Relaxed crystal structures

Zn3CoMn3O7 (P63), relaxed in r2SCAN:
{"group": "P6_3", "cell": {"a": 8.669, "c": 5.288}, "sites": [["Co", "2b", "1/3", "2/3", 0], ["Zn", "6c", 0.1854, 0.2338, 0.003], ["Mn", "6c", 0.4767, 0.0924, 0.0001], ["O", "2b", "1/3", "2/3", 0.3755], ["O", "6c", 0.1856, 0.2341, 0.3769], ["O", "6c", 0.4717, 0.1005, 0.3869]]}

Zn2Mn2GaRhO8 (P43212), relaxed in r2SCAN:
{"group": "P4_32_12", "cell": {"a": 8.254, "c": 8.761}, "sites": [["Zn", "8b", 0.7494, -0.0004, 0.125], ["Ga", "4a", 0.6283, 0.6283, 0], ["Rh", "4a", 0.125, 0.125, 0], ["Mn", "8b", 0.377, 0.8752, -0.0007], ["O", "8b", 0.6104, 0.8619, 0.9996], ["O", "8b", 0.1081, 0.3706, 0.996], ["O", "8b", 0.1391, 0.8774, 0.0155], ["O", "8b", 0.3881, 0.6367, 0.986]]}

MnScVO4 (P4122), relaxed in r2SCAN:
{"group": "P4_122", "cell": {"a": 6.14, "c": 8.494}, "sites": [["Sc", "4a", 0, 0.2652, 0], ["V", "4b", 0.5, 0.275, 0], ["Mn", "4c", 0.2384, 0.2384, 0.375], ["O", "8d", 0.9602, 0.2588, 0.2451], ["O", "8d", 0.5067, 0.2569, 0.2353]]}

Mn3Sc4Cr2O12 (I41/amd), relaxed in r2SCAN:
{"group": "I4_1/amd", "origin": 2, "cell": {"a": 6.153, "c": 25.899}, "sites": [["Mn", "4a", 0, 0.75, 0.125], ["Mn", "8e", 0, 0.25, 0.2088], ["Cr", "8c", 0, 0, 0], ["Sc", "16h", 0, -0.0014, 0.3315], ["O", "16h", 0, 0.0178, 0.0773], ["O", "16h", 0, 0.0205, 0.4135], ["O", "16h", 0, 0.9653, 0.251]]}

Mn3Al4Cr2O12 (I41/amd), relaxed in r2SCAN:
{"group": "I4_1/amd", "origin": 2, "cell": {"a": 5.829, "c": 24.909}, "sites": [["Mn", "4a", 0, 0.75, 0.125], ["Mn", "8e", 0, 0.25, 0.2076], ["Cr", "8c", 0, 0, 0], ["Al", "16h", 0, 0.0011, 0.3343], ["O", "16h", 0, 0.0355, 0.0801], ["O", "16h", 0, 0.0322, 0.4108], ["O", "16h", 0, 0.9801, 0.2579]]}

LuMnVO4 (P4122), relaxed in r2SCAN:
{"group": "P4_122", "cell": {"a": 6.254, "c": 8.718}, "sites": [["Lu", "4a", 0, 0.2741, 0], ["V", "4b", 0.5, 0.2747, 0], ["Mn", "4c", 0.2417, 0.2417, 0.375], ["O", "8d", 0.9606, 0.2656, 0.2511], ["O", "8d", 0.5004, 0.2685, 0.2304]]}
